Relaxed structures: amorphous SiO2/HfO2 with an oxide layer of 75% Ag and 25% Sc

Each slab has the added oxide between SiO2 below and HfO2 above. Learned potentials melted, quenched and relaxed it. DFT then relaxed only its middle, for up to 12 steps.

A slab (Ag6Hf24O102Sc2Si24), relaxed in r2SCAN:
158
Lattice="10.5 0 0 0 10.5 0 0 0 29" pbc="T T F"
O 8.537 1.519 5.457
O 7.627 9.33 5.493
O 7.318 6.586 5.559
O 8.149 4.062 5.732
O 9.685 7.836 5.689
O 0.241 3.421 5.799
O 1.026 5.926 5.963
Si 9.214 2.897 6.116
O 5.529 4.662 6.104
Si 8.112 7.9 6.123
Si 7.677 0.293 6.187
Si 7.079 5.138 6.293
O 2.837 4.144 6.351
Si 0.442 7.311 6.542
O 6.146 0.677 6.621
Si 1.261 4.443 6.601
O 1.574 8.473 6.807
Si 4.309 4.074 7.029
O 4.557 2.524 7.342
O 8.451 0.153 7.605
O 9.367 2.627 7.714
O 7.882 7.853 7.744
Si 5.653 1.527 7.94
O 7.405 5.312 7.885
O 10.353 6.924 7.992
O 3.285 7.091 8.105
O 0.984 4.418 8.22
Si 2.449 8.462 8.191
Si 8.473 1.536 8.474
O 7.002 2.208 8.543
O 4.376 4.827 8.464
O 3.362 9.729 8.539
Si 7.291 6.694 8.733
O 5.745 7.101 8.881
Si 4.351 6.326 9.04
O 5.187 0.727 9.264
O 1.438 8.464 9.437
Si 0.056 7.629 9.459
O 9.263 1.013 9.826
Si 0.598 4.735 9.837
Si 4.144 10.185 9.876
O 9.504 8.753 9.973
O 8.15 6.507 10.069
O 0.423 6.292 10.302
O 9.555 4.257 10.512
O 3.681 6.529 10.475
O 1.823 4.133 10.704
O 4.851 8.94 10.668
Si 9.565 10.18 10.792
O 3.087 0.338 10.916
Si 8.406 5.337 11.185
O 6.9 4.806 11.528
Si 4.133 7.709 11.492
O 0.597 10.177 11.458
O 4.404 4.322 11.825
Si 2.143 10.009 11.957
O 8.539 10.318 12.004
Ag 9.823 2.483 12.103
Si 2.769 4.274 12.086
O 2.793 8.466 12.076
O 5.19 6.876 12.405
Si 5.589 5.238 12.458
O 8.971 5.937 12.548
O 2.52 2.893 12.889
O 2.438 5.606 12.888
Ag 1.038 7.098 13.342
O 2.279 0.034 13.478
O 9.722 8.173 13.637
Sc 9.281 10.145 13.843
O 10.425 1.276 13.914
Si 8.794 6.858 13.913
O 5.891 5.011 14.031
O 7.298 7.302 14.312
Hf 1.753 1.903 14.398
Ag 3.461 9.239 14.703
O 0.927 3.606 15.143
Ag 2.555 5.484 15.123
O 9.396 5.895 15.079
Ag 6.055 10.178 15.21
Ag 5.856 3.279 15.354
O 8.192 10.228 15.45
Hf 5.987 6.465 15.641
O 4.812 8.107 15.812
O 3.041 1.49 15.879
O 4.407 5.245 16.234
Si 0.173 3.926 16.505
O 9.951 7.954 16.479
Si 9.421 6.447 16.691
O 9.133 3.545 16.825
O 7.685 6.264 16.837
O 0.416 5.519 16.971
Sc 8.984 9.479 17.109
O 5.74 2.377 17.235
O 5.385 10.259 17.535
O 10.424 0.129 17.608
Hf 3.91 1.304 17.637
O 0.824 3.038 17.713
Hf 4.245 8.499 17.824
O 2.773 9.843 17.827
O 5.567 6.777 17.897
O 2.754 7.088 18.082
Hf 3.967 5.357 18.195
O 3.672 3.312 18.287
O 9.336 6.53 18.466
O 7.707 8.722 18.639
Hf 9.294 2.995 18.784
Hf 7.351 6.45 18.93
O 7.759 1.594 19.021
O 7.764 4.381 19.049
Hf 1.157 10.315 19.044
Hf 6.159 3.044 19.057
Hf 0.907 6.495 19.066
Hf 6.557 10.255 19.229
O 2.589 1.298 19.256
Hf 1.868 3.161 19.394
O 2.401 5.109 19.477
O 5.345 4.904 19.623
O 0.475 8.417 19.599
O 5.124 8.728 19.643
O 5.204 1.352 19.672
O 0.061 1.613 19.742
O 10.469 4.568 19.687
O 1.244 3.148 21.316
O 6.492 3.152 21.296
O 1.243 6.652 21.319
O 6.49 6.657 21.298
O 1.244 10.155 21.318
O 6.489 10.163 21.294
O 9.217 3.149 21.504
O 3.962 3.155 21.5
O 3.96 6.656 21.496
O 9.217 6.653 21.506
O 3.96 10.156 21.498
O 9.216 10.152 21.502
Hf 5.08 1.406 21.779
Hf 10.335 1.401 21.799
Hf 5.078 4.906 21.779
Hf 10.332 4.901 21.801
Hf 5.077 8.407 21.777
Hf 10.333 8.404 21.801
Hf 2.499 3.152 22.898
Hf 7.74 3.151 22.885
Hf 2.499 6.653 22.899
Hf 7.74 6.654 22.885
Hf 2.499 10.154 22.899
Hf 7.74 10.155 22.883
O 6.447 8.413 23.248
O 1.204 1.405 23.276
O 3.648 1.402 23.316
O 6.447 1.41 23.255
O 8.889 1.4 23.317
O 1.202 4.903 23.275
O 3.646 4.905 23.314
O 6.446 4.908 23.252
O 8.886 4.901 23.316
O 1.203 8.405 23.276
O 3.647 8.403 23.315
O 8.887 8.404 23.318

A slab (Ag6Hf24O102Sc2Si24), relaxed in r2SCAN:
158
Lattice="10.5 0 0 0 10.5 0 0 0 28" pbc="T T F"
O 0.289 7.352 5.122
O 8.168 8.371 5.121
O 7.539 0.433 5.281
O 8.546 5.795 5.33
O 2.95 8.216 5.327
O 5.524 9.154 5.252
O 7.878 3.098 5.656
Si 9.219 7.242 5.655
Si 7.068 9.426 5.722
O 3.415 0.221 5.983
O 9.895 1.526 6.049
O 10.325 4.081 6.027
Si 1.636 7.568 6.048
Si 4.06 9.236 5.982
Si 8.732 4.411 6.149
Si 8.265 1.59 6.158
O 1.94 2.366 6.176
Si 0.412 2.685 6.592
O 2.099 6.208 6.821
Si 2.875 1.327 7.027
O 1.203 8.597 7.238
O 9.375 7.399 7.272
O 7.112 9.356 7.354
O 4.313 8.902 7.533
O 7.849 1.303 7.736
O 4.19 2.051 7.672
O 8.316 4.594 7.693
Si 10.303 8.498 8.036
O 9.588 9.929 7.986
O 1.874 0.763 8.216
O 0.317 2.795 8.221
O 5.764 4.244 8.222
O 3.12 4.274 8.246
Si 2.657 5.803 8.296
Si 8.041 10.284 8.322
Si 4.426 3.384 8.575
O 3.954 6.67 8.752
Si 7.26 4.311 8.901
Si 4.09 8.287 8.99
Si 0.925 1.637 9.278
O 1.52 5.783 9.494
O 0.255 8.271 9.584
O 2.782 8.988 9.677
O 7.567 3.032 9.76
O 7.219 5.681 9.816
O 7.584 10.131 9.826
O 5.392 8.52 9.9
O 0.425 0.259 9.999
O 4.491 2.869 10.087
Si 1.284 9.385 10.205
O 9.672 6.13 10.607
O 1.22 2.393 10.73
Si 6.681 9.092 10.685
Si 0.708 5.775 10.894
Si 8.12 6.354 10.95
O 7.705 7.904 11.076
Ag 8.494 2.604 11.483
Si 4.586 3.421 11.566
O 3.534 4.646 11.804
O 1.46 9.387 11.814
O 0.681 4.495 11.901
O 1.433 6.794 11.948
O 6.18 9.943 11.926
O 6.032 3.963 12.05
Si 0.786 2.927 12.235
O 7.896 5.736 12.45
O 4.253 2.128 12.5
Si 1.669 8.151 12.808
O 9.906 2.532 13.1
Si 6.676 4.968 13.15
Ag 7.226 0.574 13.298
O 3.228 7.818 13.317
O 1.883 2.566 13.409
Hf 3.514 5.725 13.443
Ag 4.857 9.645 13.504
O 5.518 6.022 13.665
Si 3.434 2.47 13.865
O 0.919 8.444 14.185
O 4.021 3.911 14.402
O 7.246 4.038 14.367
O 2.122 5.974 14.903
O 4.011 1.487 14.998
Hf 9.006 2.893 15.045
O 7.429 1.464 15.157
Ag 6.112 7.858 15.182
Sc 2.469 8.248 15.408
Sc 5.803 2.899 15.496
O 4.171 9.307 15.516
O 10.131 4.339 15.731
O 9.748 1.528 16.37
Hf 0.838 5.698 16.441
Hf 3.933 0.296 16.839
O 1.963 9.65 16.842
O 7.666 3.211 16.914
O 5.199 4.103 16.948
O 9.938 7.039 16.939
O 5.63 1.499 17.059
O 2.536 7.076 17.113
Hf 7.73 0.788 17.175
O 2.379 1.612 17.177
O 5.595 6.808 17.16
O 6.643 9.571 17.343
Ag 7.709 5.476 17.412
Hf 0.569 0.509 17.592
O 2.069 4.545 17.583
Hf 3.999 5.605 17.701
O 9.21 9.95 17.704
O 4.12 9.473 18.424
Hf 5.759 2.9 18.61
Ag 9.198 3.456 18.625
Hf 9.607 8.136 18.603
Hf 5.848 8.235 18.552
Hf 2.499 2.925 18.718
Hf 2.349 8.389 18.701
O 7.425 1.634 19.04
O 7.721 7.303 19.043
O 0.728 9.558 19.032
O 4.16 1.732 19.118
O 0.718 1.903 19.091
O 4.166 4.258 19.154
O 0.756 7.003 19.175
O 4.094 7.016 19.192
O 2.42 2.965 20.792
O 5.917 2.962 20.79
O 9.42 2.96 20.79
O 2.413 8.213 20.786
O 5.919 8.211 20.788
O 9.422 8.21 20.788
O 2.42 0.439 20.983
O 5.919 0.435 20.98
O 9.419 0.435 20.979
O 2.418 5.687 20.981
O 5.92 5.685 20.982
O 9.419 5.682 20.977
Hf 0.67 1.555 21.273
Hf 4.17 1.556 21.274
Hf 7.67 1.553 21.273
Hf 0.668 6.805 21.27
Hf 4.169 6.803 21.27
Hf 7.671 6.802 21.271
Hf 2.418 4.22 22.375
Hf 5.919 4.218 22.373
Hf 9.419 4.218 22.372
Hf 2.417 9.467 22.371
Hf 5.918 9.468 22.37
Hf 9.419 9.467 22.371
O 0.669 2.927 22.746
O 4.17 2.928 22.747
O 7.668 2.926 22.742
O 0.668 8.176 22.744
O 4.165 8.178 22.737
O 7.671 8.176 22.74
O 0.668 0.118 22.8
O 4.169 0.118 22.8
O 7.668 0.117 22.799
O 0.667 5.369 22.799
O 4.168 5.369 22.8
O 7.67 5.368 22.8

A slab (Ag6Hf24O102Sc2Si24), relaxed in r2SCAN:
158
Lattice="10.5 0 0 0 10.5 0 0 0 29" pbc="T T F"
O 8.62 4.161 5.484
O 0.747 5.16 5.642
O 5.714 4.137 5.676
O 2.702 7.331 5.769
O 5.277 7.773 5.955
O 3.892 2.138 6.104
O 7.341 6.293 6.093
Si 7.195 4.681 6.154
Si 10.064 4.243 6.303
O 3.81 9.864 6.281
O 3.202 4.806 6.392
Si 2.022 5.938 6.358
Si 4.367 3.67 6.526
Si 3.845 8.242 6.523
O 0.061 2.708 6.652
O 7.486 8.92 6.742
Si 6.628 7.547 6.809
O 9.301 0.423 6.922
Si 3.911 0.792 7.062
Si 8.727 9.537 7.573
O 7.202 4.192 7.692
O 1.394 6.51 7.741
O 9.757 8.275 7.655
Si 9.943 1.676 7.777
O 9.688 4.899 7.755
O 2.667 0.768 8.072
O 5.21 1.019 8.057
O 4.679 3.568 8.116
O 3.847 7.892 8.127
O 6.277 7.185 8.376
Si 0.535 7.675 8.461
Si 8.517 4.153 8.612
O 8.979 2.593 8.728
O 1.433 8.998 8.705
O 0.371 0.977 8.908
Si 5.148 2.332 9.044
O 8.257 10.079 9.023
Si 1.675 0.043 9.109
Si 4.896 7.31 9.234
O 6.53 2.833 9.794
O 8.372 5.163 9.831
O 0.074 7.066 9.87
O 4.173 6.034 9.976
O 4.202 1.869 10.274
O 5.314 8.225 10.512
Si 8.373 10.284 10.64
O 1.966 10.387 10.695
O 9.889 9.921 10.965
O 8.006 1.267 11.22
Si 7.099 2.607 11.315
Si 8.288 5.436 11.395
Si 3.542 5.528 11.417
Si 0.602 6.822 11.357
O 1.934 5.921 11.478
O 7.466 9.24 11.485
O 3.615 3.943 11.555
O 7.207 6.602 11.692
Si 6.403 8.058 11.714
Si 0.801 9.862 11.73
Si 4.211 2.446 11.819
O 7.946 3.915 11.925
O 9.789 5.939 11.968
O 0.93 8.233 12.089
O 5.812 2.509 12.263
O 4.356 6.114 12.664
O 0.808 0.345 12.956
O 3.486 1.63 12.952
O 5.681 8.219 13.16
Ag 10.451 4.395 13.396
Ag 3.833 10.009 13.752
Si 4.752 7.038 13.978
O 3.37 7.705 14.497
O 0.847 3.066 14.71
Ag 7.907 6.16 14.677
Hf 0.923 0.445 14.917
O 0.582 9.008 14.934
Ag 3.827 2.679 14.96
O 5.777 6.319 15.016
Sc 1.369 7.228 15.143
O 9.977 6.29 15.302
Ag 8.813 3.314 15.474
Ag 8.933 8.772 15.522
O 2.767 0.606 15.576
O 2.32 5.201 15.639
O 9.725 1.124 15.674
Si 1.42 3.893 15.958
O 1.977 2.748 16.997
O 0.367 4.454 17.119
O 7.96 4.813 17.213
O 1.136 7.264 17.159
O 7.934 7.336 17.173
O 4.648 2.1 17.273
O 4.523 7.352 17.298
O 7.836 2.088 17.366
O 4.589 4.806 17.377
Hf 9.668 6.149 17.437
O 7.86 10.034 17.353
O 0.954 10.389 17.431
Hf 6.165 6.147 17.514
O 4.595 10.109 17.462
Hf 2.925 0.85 17.599
Hf 9.51 0.778 17.638
Sc 2.966 6.143 17.609
Hf 6.225 0.892 17.863
O 9.889 2.334 18.849
Hf 7.996 3.549 18.843
Hf 1.058 8.731 18.812
Hf 1.093 3.453 18.89
Hf 4.495 3.462 18.857
O 9.795 7.591 18.898
Hf 7.98 8.637 18.877
Hf 4.483 8.658 18.875
O 6.261 7.522 19.075
O 2.73 7.587 19.098
O 2.779 2.242 19.2
O 2.664 4.835 19.207
O 6.225 2.327 19.268
O 6.315 4.868 19.252
O 9.702 4.889 19.273
O 2.747 10.065 19.277
O 9.667 10.051 19.314
O 6.295 10.063 19.381
O 0.994 3.694 20.969
O 4.492 3.699 20.966
O 8.001 3.693 20.969
O 0.997 8.943 20.977
O 4.496 8.947 20.974
O 8.005 8.942 20.977
O 0.993 0.971 21.172
O 4.494 0.973 21.166
O 7.997 0.969 21.171
O 0.995 6.221 21.17
O 4.497 6.225 21.162
O 7.997 6.222 21.166
Hf 6.245 5.112 21.45
Hf 2.746 5.111 21.45
Hf 9.746 5.109 21.454
Hf 2.743 10.359 21.459
Hf 6.244 10.36 21.458
Hf 9.746 10.357 21.463
Hf 0.993 2.448 22.557
Hf 4.493 2.449 22.551
Hf 7.995 2.446 22.555
Hf 0.997 7.694 22.561
Hf 4.498 7.695 22.556
Hf 7.999 7.693 22.56
O 2.743 3.744 22.925
O 6.242 3.742 22.921
O 9.744 3.742 22.93
O 2.745 8.991 22.933
O 6.247 8.991 22.93
O 9.749 8.989 22.939
O 2.744 1.303 22.981
O 6.242 1.302 22.979
O 9.743 1.3 22.985
O 2.75 6.548 22.978
O 6.246 6.549 22.977
O 9.745 6.547 22.982

A slab (Ag6Hf24O102Sc2Si24), relaxed in r2SCAN:
158
Lattice="10.5 0 0 0 10.5 0 0 0 28" pbc="T T F"
O 6.755 5.609 5.049
O 3.919 6.022 5.039
O 9.316 6.219 5.056
O 10.026 8.776 5.055
O 8.464 3.611 5.223
O 1.366 6.71 5.222
O 8.96 0.891 5.438
Si 8.218 5.173 5.622
Si 10.4 7.28 5.623
O 2.693 2.35 5.736
Si 5.292 5.45 5.722
O 5.055 3.831 5.79
O 0.951 0.298 5.903
Si 9.948 10.167 5.906
Si 8.991 2.382 6.142
Si 2.692 6.386 6.073
O 4.995 1.237 6.43
Si 4.161 2.634 6.408
O 0.071 2.704 6.415
Si 1.38 1.749 6.501
O 3.12 7.67 6.967
O 5.299 9.043 7.041
O 5.401 6.365 7.089
O 2.547 5.173 7.166
O 8.339 5.241 7.241
O 10.437 7.407 7.254
O 9.418 9.768 7.404
O 8.08 2.36 7.496
Si 5.199 0.071 7.556
Si 4.609 7.704 7.624
O 3.86 3.095 7.93
O 1.715 1.569 8.065
O 6.625 0.3 8.264
Si 9.597 8.398 8.254
O 3.906 0.121 8.535
Si 3.162 4.442 8.494
O 8.208 7.57 8.523
Si 8.342 5.941 8.682
Si 7.782 1.351 8.783
Si 2.54 0.735 9.203
O 4.628 7.7 9.248
O 4.418 5.117 9.27
O 9.203 0.752 9.383
O 9.692 5.559 9.502
Ag 0.126 2.773 9.589
O 1.98 4.525 9.598
O 7.121 5.366 9.578
O 1.398 10.17 9.561
O 9.986 8.744 9.764
O 7.163 2.233 9.972
Si 4.525 6.407 10.206
Si 10.352 10.279 10.18
O 2.638 1.706 10.483
O 4.872 2.517 11.123
Si 2.126 5.162 11.138
Si 9.762 5.197 11.126
O 3.175 6.444 11.12
Si 7.05 5.426 11.205
Si 6.447 2.488 11.403
O 9.653 3.636 11.363
O 5.704 6.405 11.36
O 0.717 5.749 11.621
O 10.362 0.235 11.68
Si 3.391 2.437 11.748
O 8.458 6.008 11.761
O 6.769 4.011 11.886
O 2.76 3.942 11.957
O 5.916 9.416 12.338
O 6.88 1.416 12.514
Sc 4.725 7.968 12.837
Ag 1.471 9.939 12.771
Ag 9.411 1.938 12.882
O 3.313 1.717 13.145
Si 6.628 10.455 13.331
O 3.144 8.893 13.37
O 8.056 9.9 13.815
O 5.624 0.307 14.6
Ag 4.754 5.321 14.668
O 4.91 7.455 14.675
Hf 4.124 1.528 15.021
Ag 8.976 0.555 15.215
Ag 8.779 8.033 15.188
O 5.095 3.305 15.266
O 1.921 7.138 15.422
Hf 3.192 8.612 15.389
O 2.623 0.198 15.537
O 9.714 6.088 16.711
O 9.914 1.437 16.797
O 7.163 5.396 16.89
O 4.629 1.52 16.998
O 7.187 1.843 16.982
O 4.654 8.763 16.967
O 7.279 8.792 16.955
O 10.138 8.947 16.969
O 4.682 5.482 17.087
Hf 6.139 3.617 17.17
Hf 0.916 7.064 17.175
O 2.06 8.896 17.179
Hf 0.995 0.173 17.311
O 1.848 2.223 17.327
Sc 6.206 0.054 17.376
O 1.707 5.002 17.383
Hf 6.109 7.11 17.357
Si 1.331 3.585 18.075
Hf 8.748 1.81 18.432
Hf 8.778 5.484 18.367
Hf 8.822 8.843 18.527
O 7.817 3.652 18.568
Hf 3.496 5.401 18.642
Hf 3.582 1.802 18.662
O 2.43 7.074 18.719
Hf 3.506 8.875 18.655
O 7.726 0.076 18.753
O 2.425 0.165 18.809
O 10.369 3.559 18.784
O 7.624 7.101 18.765
O 5.024 3.513 18.882
O 4.965 0.051 19.046
O 10.279 0.124 19
O 10.206 7.118 19.017
O 4.962 7.15 19.042
O 2.505 3.593 19.222
O 3.874 1.846 20.678
O 9.124 1.851 20.676
O 3.877 5.347 20.678
O 9.127 5.353 20.677
O 9.131 8.845 20.679
O 3.879 8.852 20.681
O 1.149 1.846 20.871
O 6.398 1.847 20.875
O 1.152 5.347 20.874
O 6.402 5.348 20.872
O 1.157 8.846 20.872
O 6.404 8.845 20.874
Hf 0.037 0.095 21.159
Hf 5.285 0.095 21.163
Hf 0.035 3.597 21.159
Hf 5.284 3.598 21.162
Hf 0.037 7.098 21.162
Hf 5.288 7.096 21.163
Hf 2.62 1.845 22.261
Hf 7.869 1.847 22.26
Hf 2.62 5.344 22.262
Hf 7.872 5.347 22.262
Hf 2.623 8.845 22.264
Hf 7.874 8.846 22.262
O 3.914 0.098 22.636
O 9.164 0.099 22.626
O 3.911 3.596 22.63
O 9.162 3.599 22.628
O 3.914 7.094 22.631
O 9.165 7.097 22.634
O 1.472 0.095 22.688
O 6.723 0.095 22.689
O 1.471 3.594 22.688
O 6.721 3.599 22.689
O 1.473 7.097 22.692
O 6.724 7.096 22.691

A slab (Ag6Hf24O102Sc2Si24), relaxed in r2SCAN:
158
Lattice="10.5 0 0 0 10.5 0 0 0 29" pbc="T T F"
O 10.09 9.16 5.404
O 9.346 1.275 5.488
O 10.116 6.56 5.473
O 9.196 4.045 5.62
O 2.081 8.043 5.713
Si 0.441 7.893 5.985
O 7.469 5.895 6.154
Si 9.2 10.285 6.18
Si 9.087 5.543 6.265
O 4.703 9.292 6.304
O 7.614 9.796 6.276
Si 9.341 2.633 6.409
O 5.853 1.203 6.47
O 4.55 5.86 6.461
Si 3.198 8.731 6.786
Si 6.062 10.117 6.815
O 5.995 3.833 6.931
Si 6.083 5.442 6.927
O 0.166 2.857 7.311
Si 6.465 2.39 7.413
O 8.076 2.392 7.389
O 2.293 9.936 7.38
O 0.282 7.858 7.627
O 10.027 10.475 7.585
O 1.754 5.787 7.728
Si 3.392 6.002 7.662
O 9.614 5.577 7.842
O 3.493 7.612 7.938
Si 1.002 10.329 8.28
O 6.267 6.156 8.37
Si 0.398 6.431 8.437
O 6.15 9.936 8.432
O 3.85 4.76 8.632
O 1.461 1.271 8.861
O 6.029 2.026 8.931
Si 0.568 2.601 8.853
Ag 7.399 7.82 9.272
O 9.643 2.205 9.524
Si 5.235 5.364 9.538
Si 6.142 0.554 9.646
O 0.873 9.412 9.59
O 1.29 3.755 9.711
O 0.219 6.608 10.012
O 6.218 4.297 10.216
O 7.616 0.488 10.325
O 4.864 0.195 10.561
O 4.826 6.552 10.56
Si 8.912 1.428 10.707
O 8.76 8.46 10.691
Si 9.881 7.442 11.171
Si 0.793 9.813 11.15
O 3.125 2.646 11.266
Si 1.803 3.637 11.281
O 10.09 0.449 11.362
O 8.179 2.653 11.503
Si 6.837 3.558 11.572
O 2.293 10.264 11.563
O 2.409 5.07 11.817
Si 3.895 10.235 11.811
O 0.466 8.423 11.941
O 5.671 2.601 12.089
Si 5.025 7.218 12.062
O 4.391 8.714 12.144
O 0.649 3.149 12.247
O 9.185 6.346 12.16
O 6.624 7.298 12.382
Si 4.127 2.452 12.535
O 7.134 4.741 12.587
Si 7.739 6.191 12.922
O 4.077 0.869 12.977
Ag 8.408 9.459 12.99
O 4.334 6.242 13.143
Si 3.109 5.149 13.306
O 3.744 3.636 13.59
Ag 10.49 1.674 13.664
Ag 10.415 4.499 14.012
O 2.129 5.609 14.461
O 7.955 6.283 14.474
O 9.003 0.336 14.555
O 10.351 7.988 15.408
Ag 5.088 7.731 15.543
O 10.071 2.838 15.923
Ag 0.311 10.174 15.863
Sc 8.506 1.58 15.999
Sc 1.416 6.81 15.96
O 7.004 2.804 16.12
Hf 8.798 7.051 16.111
O 3.069 8.032 16.087
O 7.067 8.275 16.082
O 10.23 5.583 16.209
O 1.781 0.04 17.52
O 8.093 0.201 17.535
Hf 10.239 3.987 17.459
O 8.053 5.242 17.541
O 4.686 2.341 17.642
O 1.836 5.139 17.579
Hf 6.584 3.583 17.805
O 4.902 4.896 17.784
Hf 2.987 8.967 17.825
O 4.954 9.849 17.843
Hf 6.911 9.068 17.879
O 1.216 7.769 17.991
O 8.722 7.843 18.097
Hf 3.191 3.581 18.219
O 1.227 2.759 18.257
O 8.788 2.795 18.317
O 6.437 7.462 19.084
Hf 4.889 0.981 19.196
Hf 1.592 6.308 19.203
Hf 8.257 6.274 19.234
O 3.431 7.428 19.154
Hf 1.511 0.998 19.251
Hf 8.325 1.117 19.317
O 6.538 2.216 19.347
Hf 4.968 6.165 19.335
O 10.183 5.38 19.509
O 10.17 0.239 19.73
O 3.237 2.194 19.665
O 3.113 10.181 19.741
O 3.185 4.93 19.798
O 6.693 4.971 19.796
O 6.758 10.225 19.766
O 1.426 0.957 21.417
O 4.938 0.952 21.422
O 8.438 0.956 21.419
O 1.421 6.205 21.414
O 4.937 6.202 21.416
O 8.425 6.207 21.417
O 1.426 3.681 21.608
O 4.929 3.676 21.606
O 8.427 3.68 21.61
O 1.432 8.931 21.604
O 4.934 8.929 21.609
O 8.433 8.93 21.614
Hf 3.178 4.795 21.895
Hf 6.678 4.799 21.9
Hf 10.176 4.799 21.898
Hf 3.183 10.047 21.901
Hf 6.685 10.047 21.903
Hf 10.182 10.052 21.901
Hf 1.427 2.215 22.999
Hf 4.93 2.214 23.001
Hf 8.43 2.214 23
Hf 1.429 7.465 22.994
Hf 4.931 7.461 22.998
Hf 8.431 7.462 23.002
O 3.18 0.923 23.368
O 6.686 0.924 23.372
O 10.182 0.923 23.375
O 3.179 3.363 23.426
O 6.675 3.365 23.429
O 10.177 3.366 23.427
O 3.179 6.172 23.36
O 6.68 6.172 23.374
O 10.176 6.173 23.37
O 3.18 8.612 23.426
O 6.68 8.614 23.431
O 10.185 8.615 23.427

A slab (Ag6Hf24O102Sc2Si24), relaxed in r2SCAN:
158
Lattice="10.5 0 0 0 10.5 0 0 0 29" pbc="T T F"
O 8.869 8.301 5.446
O 10.175 5.834 5.567
O 0.759 0.532 5.703
O 0.396 3.266 5.749
O 6.502 7.397 5.693
O 6.655 10.052 5.696
O 6.299 2.237 5.832
O 8.28 4 5.847
O 0.887 8.255 6.008
Si 10.03 7.358 6.133
Si 7.415 8.677 6.09
Si 9.808 4.388 6.241
O 5.803 4.938 6.245
Si 6.811 3.659 6.439
Si 0.844 1.93 6.554
Si 6.358 0.833 6.677
Si 0.954 9.727 6.689
Si 6.037 6.415 6.888
O 2.39 1.992 7.117
O 4.859 0.7 7.393
O 2.43 9.941 7.357
O 4.779 7.23 7.53
O 7.738 0.859 7.575
O 9.678 7.114 7.697
O 7.6 8.695 7.732
O 10.159 9.803 7.711
Si 3.263 0.778 7.827
O 10.222 1.77 7.753
O 9.866 4.404 7.856
O 6.827 3.411 8.035
O 7.197 6.24 8.047
Si 9.21 0.554 8.223
Si 8.287 7.394 8.465
O 2.878 5.903 8.597
O 4.265 3.652 8.854
Si 3.914 7.117 8.873
O 1.592 3.825 9.159
Si 5.826 3.42 9.269
Si 0.004 4.063 9.272
O 3.013 8.413 9.311
O 3.235 0.959 9.429
Si 3.013 4.528 9.421
O 8.958 0.363 9.817
O 5.974 1.978 9.992
O 8.562 7.604 10.031
O 10.011 2.799 10.18
O 10.024 5.293 10.242
O 4.682 6.701 10.239
O 6.414 4.521 10.28
O 0.636 8.268 10.554
Si 2.248 8.491 10.745
Si 2.96 0.929 11.015
O 3.243 4.764 11.015
Si 9.676 7.963 11.16
O 1.79 2.026 11.33
Si 8.709 0.322 11.414
O 2.395 9.969 11.409
Si 5.903 1.705 11.577
Si 0.26 2.48 11.606
Si 3.956 6.107 11.733
O 4.373 1.153 11.847
Si 9.626 5.162 11.81
O 2.859 7.415 11.768
O 7.179 0.701 11.882
Si 6.516 4.605 11.887
O 9.045 9.29 11.889
O 9.809 1.277 12.21
O 8.098 4.83 12.256
O 5.582 5.845 12.339
O 9.814 6.739 12.278
O 6.071 3.102 12.41
O 0.081 3.939 12.407
O 3.486 5.591 13.379
Ag 2.683 3.561 13.645
O 1.66 1.64 13.89
Ag 1.198 8.718 13.977
Ag 7.858 8.821 14.071
Ag 1.49 5.968 14.689
Ag 8.045 6.011 14.664
O 9.847 9.617 14.73
Ag 3.416 0.692 14.824
O 6.002 7.99 14.834
Hf 4.658 6.439 14.877
O 2.956 7.911 14.892
Hf 0.2 1.003 15.014
O 6.037 5.001 14.992
O 9.302 2.343 15.261
O 4.321 2.456 16.486
O 4.046 5.103 16.497
O 8.082 7.46 16.517
O 4.433 10.1 16.518
O 1.051 2.244 16.577
Sc 5.92 3.803 16.623
O 0.861 4.835 16.559
O 0.862 7.61 16.614
O 0.959 10.197 16.573
O 8.035 4.547 16.722
O 7.915 10.025 16.661
Hf 9.78 3.505 16.848
O 4.491 7.557 16.758
Hf 2.705 8.657 16.834
Hf 6.267 8.661 16.816
Hf 9.685 8.759 16.911
Sc 2.667 3.514 17.043
O 6.401 2.01 17.814
Hf 4.516 0.986 18.021
Hf 7.973 6.052 18.142
Hf 7.891 0.784 18.213
Hf 1.057 0.914 18.219
O 9.564 1.971 18.156
Hf 4.4 6.149 18.242
Hf 0.899 6.161 18.179
O 6.301 7.265 18.321
O 2.638 7.292 18.365
O 9.656 7.255 18.413
O 2.756 2.022 18.457
O 6.036 4.75 18.506
O 2.655 9.994 18.545
O 9.753 4.719 18.645
O 9.741 9.947 18.594
O 6.13 10.02 18.588
O 2.647 4.77 18.66
O 0.917 0.632 20.273
O 4.42 0.628 20.272
O 7.925 0.631 20.276
O 0.921 5.883 20.285
O 4.423 5.878 20.281
O 7.928 5.88 20.28
O 0.924 3.356 20.48
O 4.42 3.352 20.47
O 7.925 3.354 20.475
O 0.924 8.603 20.473
O 4.426 8.601 20.467
O 7.929 8.603 20.47
Hf 2.673 4.47 20.768
Hf 6.173 4.469 20.761
Hf 9.675 4.472 20.769
Hf 2.675 9.718 20.752
Hf 6.176 9.719 20.756
Hf 9.676 9.722 20.759
Hf 0.922 1.88 21.863
Hf 4.421 1.88 21.858
Hf 7.923 1.883 21.862
Hf 0.925 7.136 21.867
Hf 4.426 7.134 21.862
Hf 7.927 7.135 21.863
O 2.671 0.587 22.223
O 6.172 0.588 22.229
O 9.673 0.59 22.233
O 2.675 5.841 22.239
O 6.178 5.839 22.233
O 9.674 5.842 22.243
O 2.674 3.029 22.295
O 6.169 3.029 22.285
O 9.672 3.031 22.295
O 2.678 8.284 22.286
O 6.176 8.281 22.284
O 9.676 8.286 22.29
